Relaxed structures from a DFT study of the reaction N-H* + SiH2Cl2 → N-SiHCl2* + H2 (first ligand exchange) on β-Si3N4(0001) with 6.0 NH2 and 6.0 NH per nm²

They can include metastable forms, forms that only their symmetry keeps from distorting, and reference structures, such as a clean host or a free molecule. Many lattices were held, and may come from another functional. Learned potentials proposed many of the starting structures, and made any amorphous part.

A slab (2 Cl, 47 H, 69 N and 46 Si atoms), relaxed in r2SCAN+rVV10 with the first 60 atoms held:
164
Lattice="13.1581 0 0 -6.5791 11.3953 0 0 0 27.5" pbc="T T F"
H 10.907 0.976 6
H 6.859 1.361 6
H 1.971 1.461 6
H 4.328 4.775 6
H 0.28 5.159 6
H 8.55 5.26 6
H -2.251 8.573 6
H 6.859 8.958 6
H 1.971 9.058 6
H 4.546 1.866 6.36
H -0.657 2.727 6.36
H 9.269 3.005 6.359
H -2.033 5.664 6.36
H 5.922 6.525 6.36
H 2.689 6.803 6.359
H 4.546 9.463 6.36
H -0.657 10.323 6.36
H -3.89 10.602 6.359
N 8.772 0 7.197
Si 10.487 0.212 7.197
Si 7.731 1.379 7.197
Si 1.52 2.207 7.197
N -0.203 2.392 7.197
N 4.609 2.426 7.197
N 8.752 2.779 7.197
N 2.193 3.798 7.197
Si 3.908 4.011 7.197
Si 1.152 5.177 7.197
Si 8.099 6.006 7.197
N -1.97 6.225 7.197
N 6.376 6.191 7.197
N 2.173 6.577 7.197
N -4.386 7.597 7.197
Si -2.672 7.809 7.197
Si 7.731 8.975 7.197
Si 1.52 9.804 7.197
N -0.203 9.989 7.197
N 4.609 10.023 7.197
N -4.406 10.375 7.197
N 4.386 0 8.649
N 10.985 1.02 8.649
N 1.97 1.372 8.649
N 6.783 1.406 8.649
Si 5.059 1.591 8.649
Si -1.152 2.42 8.649
Si 9.251 3.586 8.649
N -2.193 3.799 8.649
N 4.406 4.818 8.649
N 0.203 5.205 8.649
N 8.549 5.171 8.649
Si -1.52 5.389 8.649
Si 5.427 6.218 8.649
Si 2.672 7.384 8.649
N 4.386 7.597 8.649
N -2.173 8.617 8.649
N 1.97 8.969 8.649
N 6.782 9.003 8.649
Si 5.059 9.188 8.649
Si -1.152 10.017 8.649
Si -3.908 11.183 8.649
N 8.772 0.002 10.137
Si 10.496 0.2 10.104
Si 7.739 1.39 10.098
Si 1.506 2.208 10.102
N -0.219 2.387 10.095
N 4.619 2.414 10.093
N 8.757 2.792 10.094
N 2.194 3.798 10.126
Si 3.914 4.001 10.101
Si 1.161 5.189 10.101
Si 8.084 6.006 10.101
N -1.962 6.211 10.092
N 6.361 6.19 10.094
N 2.181 6.593 10.095
N 8.77 7.596 10.127
Si -2.667 7.796 10.101
Si 7.737 8.987 10.102
Si 1.51 9.804 10.103
N -0.216 9.992 10.094
N 4.618 10.01 10.095
N -4.4 10.39 10.094
Si -1.17 9.999 11.546
N 10.989 0.999 11.561
N 1.952 1.379 11.557
N 6.789 1.419 11.56
Si 5.063 1.584 11.551
Si -1.161 2.405 11.558
Si 9.253 3.607 11.55
N -2.189 3.797 11.641
N 4.416 4.801 11.554
N 0.218 5.215 11.552
N 8.531 5.173 11.555
Si -1.499 5.384 11.551
Si 5.421 6.208 11.557
Si 2.67 7.401 11.557
N 4.389 7.596 11.648
N -2.175 8.598 11.552
N 1.964 8.98 11.557
N 6.796 9.022 11.558
Si 5.077 9.184 11.558
Si -3.918 11.2 11.555
N -2.197 11.393 11.642
N -0.161 2.413 12.942
N 4.559 2.45 12.941
N 8.777 2.714 12.93
N -2.007 6.249 12.928
N 6.43 6.219 12.936
N 2.174 6.523 12.936
N -0.147 10.011 12.911
N 4.559 10.045 12.941
N -4.405 10.327 12.94
Si 10.483 0.223 13.028
Si 7.751 1.352 12.987
Si 1.533 2.208 13.026
Si 3.892 4.034 13.017
Si 1.143 5.161 13.019
Si 8.125 6.014 13.019
Si -2.676 7.816 13.022
Si 7.725 8.964 13.023
Si 1.538 9.794 13.029
N 2.192 3.797 13.168
N -4.382 7.605 13.17
N 2.19 11.39 13.199
H 4.079 1.823 13.595
H 9.554 2.648 13.592
H -0.496 3.096 13.623
H -2.409 5.621 13.625
H 2.928 6.476 13.624
H 6.091 6.896 13.622
H 4.156 9.411 13.632
H -3.659 10.32 13.635
H -0.653 10.337 13.726
H 6.083 2.334 14.192
N 10.906 1.13 14.435
N 2.113 1.395 14.426
N 4.338 4.933 14.419
N 0.145 5.08 14.424
N 8.704 5.188 14.417
N -2.204 8.674 14.431
N 6.73 8.887 14.43
N 2.077 8.969 14.439
N 6.771 1.618 14.478
H 5.319 5.151 14.532
H 1.825 0.447 14.618
H 11.883 1.349 14.574
H 8.421 4.231 14.56
H -0.521 5.823 14.58
H 1.793 8.008 14.565
H 6.069 9.637 14.577
H 4.772 0.156 14.674
H -1.239 8.679 14.727
H 7.414 2.087 15.118
H -2.807 8.658 15.242
H 10.477 0.798 15.289
H 2.19 1.941 15.274
H 3.958 4.56 15.281
H 0.633 4.836 15.276
H 8.684 5.719 15.277
H 7.225 8.665 15.285
H 2.006 9.496 15.299
Si 5.652 0.446 15.816
H 0.342 11.135 16.087
Cl 5.304 2.231 16.853
Cl -2.09 10.594 17.183

A slab (2 Cl, 47 H, 69 N and 46 Si atoms), relaxed in r2SCAN+rVV10 with the first 60 atoms held:
164
Lattice="13.1581 0 0 -6.5791 11.3953 0 0 0 27.5" pbc="T T F"
H 10.907 0.976 6
H 6.859 1.361 6
H 1.971 1.461 6
H 4.328 4.775 6
H 0.28 5.159 6
H 8.55 5.26 6
H -2.251 8.573 6
H 6.859 8.958 6
H 1.971 9.058 6
H 4.546 1.866 6.36
H -0.657 2.727 6.36
H 9.268 3.005 6.359
H -2.033 5.664 6.36
H 5.922 6.525 6.36
H 2.69 6.803 6.359
H 4.546 9.463 6.36
H -0.657 10.323 6.36
H -3.89 10.602 6.359
N 8.772 0 7.197
Si 10.487 0.212 7.197
Si 7.731 1.378 7.197
Si 1.52 2.207 7.197
N -0.203 2.392 7.197
N 4.609 2.426 7.197
N 8.752 2.779 7.197
N 2.193 3.798 7.197
Si 3.908 4.011 7.197
Si 1.152 5.177 7.197
Si 8.099 6.006 7.197
N -1.97 6.225 7.197
N 6.376 6.19 7.197
N 2.173 6.577 7.197
N -4.386 7.597 7.197
Si -2.672 7.809 7.197
Si 7.731 8.975 7.197
Si 1.52 9.804 7.197
N -0.203 9.989 7.197
N 4.609 10.023 7.197
N -4.406 10.375 7.197
N 4.386 0 8.649
N 10.985 1.02 8.649
N 1.97 1.372 8.649
N 6.782 1.406 8.649
Si 5.059 1.591 8.649
Si -1.152 2.42 8.649
Si 9.251 3.586 8.649
N -2.193 3.798 8.649
N 4.406 4.818 8.649
N 0.203 5.205 8.649
N 8.549 5.171 8.649
Si -1.52 5.39 8.649
Si 5.427 6.218 8.649
Si 2.672 7.384 8.649
N 4.386 7.597 8.649
N -2.173 8.617 8.649
N 1.97 8.969 8.649
N 6.782 9.003 8.649
Si 5.059 9.188 8.649
Si -1.152 10.017 8.649
Si -3.908 11.183 8.649
N 8.772 0 10.131
Si 10.493 0.199 10.101
Si 7.738 1.389 10.101
Si 1.506 2.208 10.102
N -0.219 2.391 10.092
N 4.617 2.412 10.096
N 8.756 2.792 10.093
N 2.193 3.798 10.13
Si 3.914 3.999 10.103
Si 1.16 5.189 10.101
Si 8.084 6.007 10.102
N -1.961 6.213 10.092
N 6.36 6.19 10.094
N 2.182 6.59 10.094
N -4.385 7.598 10.133
Si -2.665 7.798 10.101
Si 7.738 8.988 10.103
Si 1.506 9.804 10.102
N -0.219 9.99 10.095
N 4.619 10.009 10.095
N -4.398 10.39 10.097
Si -1.169 2.41 11.548
Si -1.504 5.382 11.549
N 10.991 1.001 11.553
N 1.949 1.378 11.559
N 6.795 1.418 11.559
Si 5.075 1.588 11.559
Si 9.245 3.605 11.552
N 10.962 3.798 11.634
N 4.413 4.801 11.557
N 0.216 5.22 11.554
N 8.529 5.176 11.556
Si 5.418 6.207 11.557
Si 2.669 7.399 11.556
N 4.387 7.596 11.647
N -2.166 8.599 11.558
N 1.954 8.972 11.555
N 6.797 9.015 11.557
Si 5.077 9.183 11.556
Si -1.162 10.006 11.556
Si -3.915 11.2 11.559
N 4.385 0 11.656
N -0.169 2.434 12.927
N 4.562 2.454 12.941
N 8.762 2.724 12.933
N -2.023 6.239 12.929
N 6.424 6.223 12.938
N 2.176 6.524 12.938
N -0.151 10.016 12.933
N 4.565 10.048 12.937
N -4.409 10.321 12.939
Si 10.483 0.226 13.018
Si 7.735 1.362 13.012
Si 1.521 2.217 13.016
Si 3.896 4.029 13.021
Si 1.144 5.163 13.018
Si 8.118 6.009 13.021
Si -2.678 7.813 13.013
Si 7.721 8.957 13.023
Si 1.544 9.805 13.018
N 2.192 3.799 13.175
N -4.381 7.599 13.184
N 2.199 11.394 13.178
H 4.148 1.829 13.632
H 9.523 2.676 13.613
H -0.508 3.112 13.611
H -2.447 5.606 13.609
H 2.934 6.472 13.62
H 6.085 6.9 13.623
H 4.151 9.415 13.623
H -3.679 10.311 13.648
H -0.495 10.674 13.63
N 10.92 1.131 14.423
N 6.754 1.327 14.445
N 2.021 1.387 14.442
N 4.336 4.928 14.427
N 0.142 5.09 14.422
N 8.681 5.176 14.426
N -2.167 8.657 14.446
N 6.723 8.884 14.43
N 2.096 8.975 14.427
H 6.118 2.111 14.546
H 5.318 5.137 14.549
H -1.159 8.733 14.531
H 4.284 0.048 14.587
H 1.646 0.459 14.592
H 11.9 1.347 14.552
H 8.372 4.223 14.558
H -0.537 5.826 14.555
H 1.803 8.016 14.558
H 6.055 9.633 14.556
H 10.5 0.801 15.282
H 7.314 1.232 15.286
H 1.968 1.94 15.289
H 3.933 4.57 15.284
H 0.633 4.876 15.281
H 8.609 5.71 15.283
H -2.561 8.242 15.284
H 7.239 8.713 15.284
H 2.038 9.506 15.286
Si -2.107 11.263 16.017
H -0.928 10.486 16.434
Cl 4.604 1.718 16.929
Cl -3.776 10.376 16.853

A slab (2 Cl, 45 H, 69 N and 46 Si atoms), relaxed in r2SCAN+rVV10 with the first 60 atoms held:
162
Lattice="13.1581 0 0 -6.5791 11.3953 0 0 0 27.5" pbc="T T F"
H 10.907 0.976 6
H 6.859 1.361 6
H 1.971 1.461 6
H 4.328 4.775 6
H 0.28 5.159 6
H 8.55 5.26 6
H -2.251 8.573 6
H 6.859 8.958 6
H 1.971 9.058 6
H 4.546 1.866 6.36
H -0.657 2.727 6.36
H 9.269 3.005 6.359
H -2.033 5.664 6.36
H 5.922 6.525 6.36
H 2.689 6.803 6.359
H 4.546 9.463 6.36
H -0.657 10.323 6.36
H -3.89 10.602 6.359
N 8.772 0 7.197
Si 10.487 0.212 7.197
Si 7.731 1.379 7.197
Si 1.52 2.207 7.197
N -0.203 2.392 7.197
N 4.609 2.426 7.197
N 8.752 2.779 7.197
N 2.193 3.798 7.197
Si 3.908 4.011 7.197
Si 1.152 5.177 7.197
Si 8.099 6.006 7.197
N -1.97 6.225 7.197
N 6.376 6.191 7.197
N 2.173 6.577 7.197
N -4.386 7.597 7.197
Si -2.672 7.809 7.197
Si 7.731 8.975 7.197
Si 1.52 9.804 7.197
N -0.203 9.989 7.197
N 4.609 10.023 7.197
N -4.406 10.375 7.197
N 4.386 0 8.649
N 10.985 1.02 8.649
N 1.97 1.372 8.649
N 6.783 1.406 8.649
Si 5.059 1.591 8.649
Si -1.152 2.42 8.649
Si 9.251 3.586 8.649
N -2.193 3.799 8.649
N 4.406 4.818 8.649
N 0.203 5.205 8.649
N 8.549 5.171 8.649
Si -1.52 5.389 8.649
Si 5.427 6.218 8.649
Si 2.672 7.384 8.649
N 4.386 7.597 8.649
N -2.173 8.617 8.649
N 1.97 8.969 8.649
N 6.782 9.003 8.649
Si 5.059 9.188 8.649
Si -1.152 10.017 8.649
Si -3.908 11.183 8.649
Si 10.493 0.201 10.103
Si 7.738 1.391 10.103
Si 1.505 2.208 10.102
N -0.22 2.391 10.094
N 4.619 2.414 10.094
N 8.761 2.791 10.094
N 2.193 3.799 10.13
Si 3.914 3.998 10.101
Si 1.159 5.188 10.101
Si 8.087 6.006 10.102
N -1.961 6.212 10.093
N 6.362 6.19 10.093
N 2.183 6.59 10.093
N -4.385 7.597 10.131
Si -2.664 7.797 10.102
Si 7.739 8.987 10.102
Si 1.504 9.803 10.1
N -0.219 9.989 10.093
N 4.617 10.009 10.096
N -4.4 10.39 10.093
N 2.192 11.393 10.139
N 4.382 0.004 11.64
N 10.989 1.001 11.559
N 1.949 1.377 11.555
N 6.796 1.421 11.558
Si 5.076 1.588 11.555
Si -1.164 2.408 11.557
Si 9.248 3.601 11.556
N -2.192 3.799 11.644
N 4.412 4.801 11.554
N 0.217 5.226 11.556
N 8.532 5.174 11.554
Si -1.505 5.387 11.556
Si 5.421 6.204 11.555
Si 2.675 7.397 11.55
N 4.391 7.597 11.646
N -2.167 8.601 11.555
N 1.946 8.967 11.559
N 6.797 9.017 11.556
Si 5.079 9.184 11.555
Si -1.17 10.01 11.55
Si -3.915 11.201 11.555
N -0.156 2.429 12.936
N 4.562 2.45 12.938
N 8.759 2.722 12.936
N 6.426 6.219 12.936
N -2.017 6.252 12.935
N 2.201 6.513 12.943
N -0.164 10.041 12.927
N 4.558 10.051 12.933
N -4.404 10.324 12.937
Si 10.479 0.232 13.028
Si 7.721 1.369 13.026
Si 1.537 2.21 13.019
Si 3.9 4.021 13.016
Si 1.144 5.158 13.019
Si 8.121 6.007 13.019
Si -2.68 7.826 13.02
Si 7.726 8.961 13.021
Si 1.523 9.822 13.004
N 8.771 -0.001 13.202
N 2.196 3.8 13.176
N -4.384 7.598 13.179
H 4.139 1.817 13.619
H 9.516 2.676 13.621
H -0.495 3.108 13.619
H -2.432 5.62 13.621
H 3.004 6.376 13.565
H 6.088 6.903 13.615
H -3.647 10.279 13.621
H -0.505 10.717 13.612
H 4.246 9.418 13.664
H 1.879 7.887 14.195
N 10.922 1.14 14.423
N 6.716 1.304 14.425
N 2.101 1.38 14.423
N 4.333 4.941 14.412
N 0.145 5.104 14.424
N 8.684 5.175 14.422
N -2.234 8.729 14.422
N 1.955 8.893 14.404
N 6.726 8.885 14.425
H 11.904 1.358 14.53
H -0.519 5.857 14.544
H 1.793 0.426 14.556
H 6.044 2.048 14.551
H 8.379 4.221 14.56
H 5.311 5.157 14.55
H -1.251 8.927 14.554
H 6.086 9.644 14.611
H 10.535 0.787 15.29
H 7.199 1.086 15.287
H 2.037 1.912 15.281
H 3.888 4.651 15.273
H 0.652 4.934 15.284
H 8.642 5.707 15.28
H -2.66 8.408 15.282
H 7.201 8.598 15.27
Si 2.041 9.338 16.013
H 1.328 10.584 16.336
Cl 3.975 9.642 16.681
Cl 1.275 7.832 17.181

A slab (2 Cl, 45 H, 69 N and 46 Si atoms), relaxed in r2SCAN+rVV10 with the first 60 atoms held:
162
Lattice="13.1581 0 0 -6.5791 11.3953 0 0 0 27.5" pbc="T T F"
H 10.907 0.976 6
H 6.859 1.361 6
H 1.971 1.461 6
H 4.328 4.775 6
H 0.28 5.159 6
H 8.55 5.26 6
H -2.251 8.573 6
H 6.859 8.958 6
H 1.971 9.058 6
H 4.546 1.866 6.36
H -0.657 2.727 6.36
H 9.269 3.005 6.359
H -2.033 5.664 6.36
H 5.922 6.525 6.36
H 2.689 6.803 6.359
H 4.546 9.463 6.36
H -0.657 10.323 6.36
H -3.89 10.602 6.359
N 8.772 0 7.197
Si 10.487 0.212 7.197
Si 7.731 1.379 7.197
Si 1.52 2.207 7.197
N -0.203 2.392 7.197
N 4.609 2.426 7.197
N 8.752 2.779 7.197
N 2.193 3.798 7.197
Si 3.908 4.011 7.197
Si 1.152 5.177 7.197
Si 8.099 6.006 7.197
N -1.97 6.225 7.197
N 6.376 6.191 7.197
N 2.173 6.577 7.197
N -4.386 7.597 7.197
Si -2.672 7.809 7.197
Si 7.731 8.975 7.197
Si 1.52 9.804 7.197
N -0.203 9.989 7.197
N 4.609 10.023 7.197
N -4.406 10.375 7.197
N 4.386 0 8.649
N 10.985 1.02 8.649
N 1.97 1.372 8.649
N 6.783 1.406 8.649
Si 5.059 1.591 8.649
Si -1.152 2.42 8.649
Si 9.251 3.586 8.649
N -2.193 3.799 8.649
N 4.406 4.818 8.649
N 0.203 5.205 8.649
N 8.549 5.171 8.649
Si -1.52 5.389 8.649
Si 5.427 6.218 8.649
Si 2.672 7.384 8.649
N 4.386 7.597 8.649
N -2.173 8.617 8.649
N 1.97 8.969 8.649
N 6.782 9.003 8.649
Si 5.059 9.188 8.649
Si -1.152 10.017 8.649
Si -3.908 11.183 8.649
Si 10.493 0.201 10.103
Si 7.738 1.391 10.103
Si 1.505 2.207 10.102
N -0.22 2.39 10.095
N 4.62 2.414 10.094
N 8.761 2.791 10.093
N 2.192 3.798 10.129
Si 3.914 3.998 10.101
Si 1.158 5.188 10.101
Si 8.087 6.007 10.101
N -1.962 6.212 10.094
N 6.361 6.19 10.093
N 2.182 6.589 10.093
N -4.385 7.597 10.131
Si -2.664 7.797 10.102
Si 7.74 8.988 10.101
Si 1.504 9.804 10.099
N -0.22 9.989 10.094
N 4.617 10.01 10.095
N -4.399 10.39 10.094
N 2.192 11.393 10.139
Si 2.674 7.397 11.549
N 4.384 0.003 11.644
N 10.987 1.001 11.559
N 1.951 1.377 11.555
N 6.798 1.419 11.558
Si 5.078 1.588 11.556
Si -1.164 2.408 11.558
Si 9.246 3.602 11.555
N -2.193 3.799 11.647
N 4.411 4.803 11.553
N 0.215 5.223 11.556
N 8.532 5.175 11.554
Si -1.506 5.387 11.556
Si 5.42 6.205 11.555
N 4.39 7.598 11.647
N -2.168 8.6 11.556
N 1.948 8.968 11.555
N 6.797 9.017 11.555
Si 5.079 9.186 11.553
Si -1.168 10.008 11.553
Si -3.914 11.2 11.556
N -0.156 2.423 12.937
N 4.565 2.454 12.935
N 8.753 2.724 12.935
N 6.425 6.219 12.935
N -2.018 6.253 12.936
N 2.197 6.512 12.941
N -0.161 10.03 12.932
N 4.562 10.055 12.933
N -4.407 10.325 12.938
Si 10.476 0.234 13.027
Si 7.717 1.37 13.03
Si 1.538 2.209 13.02
Si 3.9 4.022 13.016
Si 1.142 5.155 13.018
Si 8.12 6.007 13.019
Si -2.68 7.827 13.023
Si 7.725 8.961 13.019
Si 1.527 9.821 13.002
N 8.77 -0.001 13.206
N 2.195 3.799 13.176
N -4.386 7.598 13.18
H 4.155 1.821 13.623
H 9.505 2.689 13.624
H -0.495 3.099 13.623
H -2.433 5.619 13.621
H 2.998 6.381 13.568
H 6.084 6.896 13.618
H 4.224 9.414 13.645
H -3.649 10.28 13.621
H -0.506 10.704 13.617
H 1.859 7.879 14.169
N 10.918 1.139 14.425
N 6.716 1.306 14.424
N 2.105 1.382 14.425
N 4.33 4.943 14.41
N 0.145 5.102 14.424
N 8.682 5.175 14.423
N -2.242 8.731 14.424
N 1.992 8.88 14.383
N 6.723 8.892 14.428
H -0.526 5.85 14.541
H 1.797 0.431 14.571
H 11.894 1.357 14.567
H 6.049 2.045 14.586
H 8.364 4.226 14.57
H 5.305 5.158 14.564
H -1.267 8.949 14.576
H 6.106 9.674 14.601
H 10.46 0.865 15.283
H 7.128 0.96 15.279
H 2.063 1.922 15.279
H 3.859 4.69 15.268
H 0.651 4.932 15.284
H 8.648 5.714 15.278
H -2.686 8.433 15.283
H 7.217 8.628 15.271
Si 2.168 9.275 15.997
H 3.216 10.273 16.273
Cl 0.455 10.051 16.86
Cl 2.639 7.564 17.031

A slab (2 Cl, 45 H, 69 N and 46 Si atoms), relaxed in r2SCAN+rVV10 with the first 60 atoms held:
162
Lattice="13.1581 0 0 -6.5791 11.3953 0 0 0 27.5" pbc="T T F"
H 10.907 0.976 6
H 6.859 1.361 6
H 1.971 1.461 6
H 4.328 4.775 6
H 0.28 5.159 6
H 8.55 5.26 6
H -2.251 8.573 6
H 6.859 8.958 6
H 1.971 9.058 6
H 4.546 1.866 6.36
H -0.657 2.727 6.36
H 9.269 3.005 6.359
H -2.033 5.664 6.36
H 5.922 6.525 6.36
H 2.689 6.803 6.359
H 4.546 9.463 6.36
H -0.657 10.323 6.36
H -3.89 10.602 6.359
N 8.772 0 7.197
Si 10.487 0.212 7.197
Si 7.731 1.379 7.197
Si 1.52 2.207 7.197
N -0.203 2.392 7.197
N 4.609 2.426 7.197
N 8.752 2.779 7.197
N 2.193 3.798 7.197
Si 3.908 4.011 7.197
Si 1.152 5.177 7.197
Si 8.099 6.006 7.197
N -1.97 6.225 7.197
N 6.376 6.191 7.197
N 2.173 6.577 7.197
N -4.386 7.597 7.197
Si -2.672 7.809 7.197
Si 7.731 8.975 7.197
Si 1.52 9.804 7.197
N -0.203 9.989 7.197
N 4.609 10.023 7.197
N -4.406 10.375 7.197
N 4.386 0 8.649
N 10.985 1.02 8.649
N 1.97 1.372 8.649
N 6.783 1.406 8.649
Si 5.059 1.591 8.649
Si -1.152 2.42 8.649
Si 9.251 3.586 8.649
N -2.193 3.799 8.649
N 4.406 4.818 8.649
N 0.203 5.205 8.649
N 8.549 5.171 8.649
Si -1.52 5.389 8.649
Si 5.427 6.218 8.649
Si 2.672 7.384 8.649
N 4.386 7.597 8.649
N -2.173 8.617 8.649
N 1.97 8.969 8.649
N 6.782 9.003 8.649
Si 5.059 9.188 8.649
Si -1.152 10.017 8.649
Si -3.908 11.183 8.649
Si 10.494 0.201 10.103
Si 7.738 1.391 10.103
Si 1.505 2.208 10.101
N -0.22 2.391 10.094
N 4.619 2.414 10.094
N 8.761 2.791 10.094
N 2.193 3.799 10.129
Si 3.914 3.998 10.1
Si 1.159 5.188 10.102
Si 8.087 6.006 10.102
N -1.961 6.212 10.094
N 6.362 6.19 10.092
N 2.183 6.59 10.094
N -4.385 7.597 10.131
Si -2.664 7.797 10.102
Si 7.739 8.987 10.102
Si 1.504 9.803 10.1
N -0.219 9.989 10.093
N 4.617 10.01 10.096
N -4.4 10.39 10.094
N 2.193 11.393 10.138
Si -1.17 10.01 11.55
N 4.381 0.004 11.64
N 10.99 1.001 11.559
N 1.949 1.377 11.555
N 6.796 1.422 11.557
Si 5.076 1.588 11.555
Si -1.163 2.409 11.557
Si 9.248 3.602 11.556
N -2.192 3.799 11.645
N 4.413 4.801 11.554
N 0.217 5.227 11.557
N 8.532 5.174 11.555
Si -1.505 5.388 11.556
Si 5.422 6.204 11.555
Si 2.675 7.397 11.551
N 4.391 7.596 11.646
N -2.167 8.601 11.555
N 1.945 8.966 11.558
N 6.797 9.018 11.556
Si 5.079 9.184 11.555
Si -3.916 11.2 11.555
N -0.156 2.431 12.936
N 4.563 2.449 12.937
N 8.759 2.722 12.936
N 6.426 6.219 12.936
N -2.017 6.253 12.936
N 2.201 6.515 12.945
N -0.164 10.042 12.927
N 4.556 10.05 12.933
N -4.405 10.324 12.938
Si 10.479 0.232 13.027
Si 7.721 1.369 13.025
Si 1.538 2.211 13.018
Si 3.902 4.02 13.015
Si 1.145 5.159 13.019
Si 8.121 6.007 13.019
Si -2.68 7.827 13.02
Si 7.726 8.961 13.021
Si 1.523 9.823 13.003
N 8.771 0 13.201
N 2.197 3.8 13.175
N -4.385 7.598 13.179
H 4.138 1.817 13.618
H 9.514 2.676 13.622
H -0.492 3.112 13.618
H -2.433 5.62 13.622
H 3.006 6.376 13.566
H 6.088 6.903 13.615
H -3.645 10.277 13.62
H -0.504 10.72 13.611
H 4.238 9.416 13.662
H 1.877 7.887 14.191
N 10.925 1.139 14.423
N 6.717 1.303 14.425
N 2.103 1.382 14.423
N 4.334 4.939 14.412
N 0.147 5.102 14.424
N 8.683 5.174 14.421
N -2.236 8.734 14.42
N 1.952 8.892 14.403
N 6.723 8.885 14.423
H 11.907 1.363 14.52
H -0.518 5.855 14.546
H 1.796 0.427 14.556
H 6.043 2.046 14.553
H 8.377 4.22 14.56
H 5.311 5.158 14.552
H -1.255 8.94 14.552
H 6.08 9.644 14.603
H 10.551 0.777 15.291
H 7.201 1.084 15.285
H 2.037 1.914 15.281
H 3.889 4.646 15.272
H 0.656 4.933 15.283
H 8.643 5.706 15.281
H -2.664 8.424 15.282
H 7.196 8.605 15.272
Si 2.034 9.337 16.012
H 1.322 10.582 16.338
Cl 3.969 9.641 16.677
Cl 1.265 7.831 17.179

A slab (2 Cl, 45 H, 69 N and 46 Si atoms), relaxed in r2SCAN+rVV10 with the first 60 atoms held:
162
Lattice="13.1581 0 0 -6.5791 11.3953 0 0 0 27.5" pbc="T T F"
H 10.907 0.976 6
H 6.859 1.361 6
H 1.971 1.461 6
H 4.328 4.775 6
H 0.28 5.159 6
H 8.55 5.26 6
H -2.251 8.573 6
H 6.859 8.958 6
H 1.971 9.058 6
H 4.546 1.866 6.36
H -0.657 2.727 6.36
H 9.268 3.005 6.359
H -2.033 5.664 6.36
H 5.922 6.525 6.36
H 2.69 6.803 6.359
H 4.546 9.463 6.36
H -0.657 10.323 6.36
H -3.89 10.602 6.359
N 8.772 0 7.197
Si 10.487 0.212 7.197
Si 7.731 1.378 7.197
Si 1.52 2.207 7.197
N -0.203 2.392 7.197
N 4.609 2.426 7.197
N 8.752 2.779 7.197
N 2.193 3.798 7.197
Si 3.908 4.011 7.197
Si 1.152 5.177 7.197
Si 8.099 6.006 7.197
N -1.97 6.225 7.197
N 6.376 6.19 7.197
N 2.173 6.577 7.197
N -4.386 7.597 7.197
Si -2.672 7.809 7.197
Si 7.731 8.975 7.197
Si 1.52 9.804 7.197
N -0.203 9.989 7.197
N 4.609 10.023 7.197
N -4.406 10.375 7.197
N 4.386 0 8.649
N 10.985 1.02 8.649
N 1.97 1.372 8.649
N 6.782 1.406 8.649
Si 5.059 1.591 8.649
Si -1.152 2.42 8.649
Si 9.251 3.586 8.649
N -2.193 3.798 8.649
N 4.406 4.818 8.649
N 0.203 5.205 8.649
N 8.549 5.171 8.649
Si -1.52 5.39 8.649
Si 5.427 6.218 8.649
Si 2.672 7.384 8.649
N 4.386 7.597 8.649
N -2.173 8.617 8.649
N 1.97 8.969 8.649
N 6.782 9.003 8.649
Si 5.059 9.188 8.649
Si -1.152 10.017 8.649
Si -3.908 11.183 8.649
Si 10.493 0.201 10.103
Si 7.738 1.391 10.104
Si 1.504 2.207 10.102
N -0.22 2.39 10.095
N 4.619 2.413 10.095
N 8.761 2.791 10.094
N 2.192 3.798 10.131
Si 3.914 3.997 10.101
Si 1.158 5.188 10.102
Si 8.086 6.007 10.102
N -1.962 6.212 10.094
N 6.361 6.191 10.093
N 2.182 6.589 10.093
N -4.385 7.597 10.13
Si -2.664 7.798 10.103
Si 7.739 8.988 10.101
Si 1.504 9.804 10.099
N -0.22 9.989 10.094
N 4.617 10.01 10.095
N -4.399 10.39 10.094
N 2.193 11.394 10.137
Si 2.674 7.397 11.549
N 4.384 0.002 11.644
N 10.988 1.001 11.559
N 1.95 1.377 11.556
N 6.798 1.42 11.558
Si 5.078 1.587 11.557
Si -1.164 2.408 11.558
Si 9.246 3.602 11.556
N -2.193 3.799 11.647
N 4.41 4.802 11.554
N 0.215 5.224 11.556
N 8.532 5.175 11.555
Si -1.507 5.387 11.556
Si 5.42 6.205 11.555
N 4.39 7.598 11.648
N -2.168 8.6 11.556
N 1.948 8.968 11.555
N 6.796 9.018 11.555
Si 5.079 9.185 11.553
Si -1.168 10.008 11.554
Si -3.914 11.2 11.556
N -0.156 2.425 12.937
N 4.564 2.453 12.936
N 8.754 2.724 12.935
N 6.425 6.219 12.935
N -2.018 6.253 12.937
N 2.197 6.512 12.94
N -0.162 10.029 12.933
N 4.559 10.054 12.932
N -4.406 10.324 12.938
Si 10.476 0.233 13.027
Si 7.717 1.37 13.03
Si 1.538 2.21 13.02
Si 3.9 4.022 13.016
Si 1.143 5.156 13.018
Si 8.12 6.008 13.02
Si -2.68 7.827 13.023
Si 7.725 8.961 13.019
Si 1.526 9.822 13.001
N 8.77 0 13.205
N 2.195 3.8 13.176
N -4.386 7.598 13.18
H 4.151 1.82 13.622
H 9.506 2.688 13.624
H -0.496 3.102 13.622
H -2.434 5.62 13.622
H 2.998 6.383 13.568
H 6.083 6.895 13.619
H 4.217 9.412 13.642
H -3.646 10.275 13.619
H -0.505 10.702 13.62
H 1.855 7.882 14.176
N 10.92 1.138 14.424
N 6.716 1.306 14.424
N 2.103 1.382 14.424
N 4.331 4.941 14.411
N 0.146 5.105 14.425
N 8.68 5.176 14.424
N -2.244 8.73 14.426
N 1.992 8.883 14.384
N 6.72 8.895 14.426
H -0.525 5.853 14.543
H 1.8 0.427 14.563
H 11.897 1.356 14.561
H 6.045 2.043 14.583
H 8.363 4.227 14.57
H 5.306 5.155 14.565
H -1.269 8.946 14.585
H 6.099 9.676 14.59
H 10.47 0.856 15.285
H 7.13 0.965 15.28
H 2.055 1.917 15.281
H 3.861 4.685 15.269
H 0.651 4.933 15.285
H 8.643 5.714 15.28
H -2.694 8.433 15.282
H 7.211 8.64 15.274
Si 2.18 9.287 15.994
H 3.225 10.291 16.254
Cl 0.472 10.059 16.868
Cl 2.667 7.584 17.032
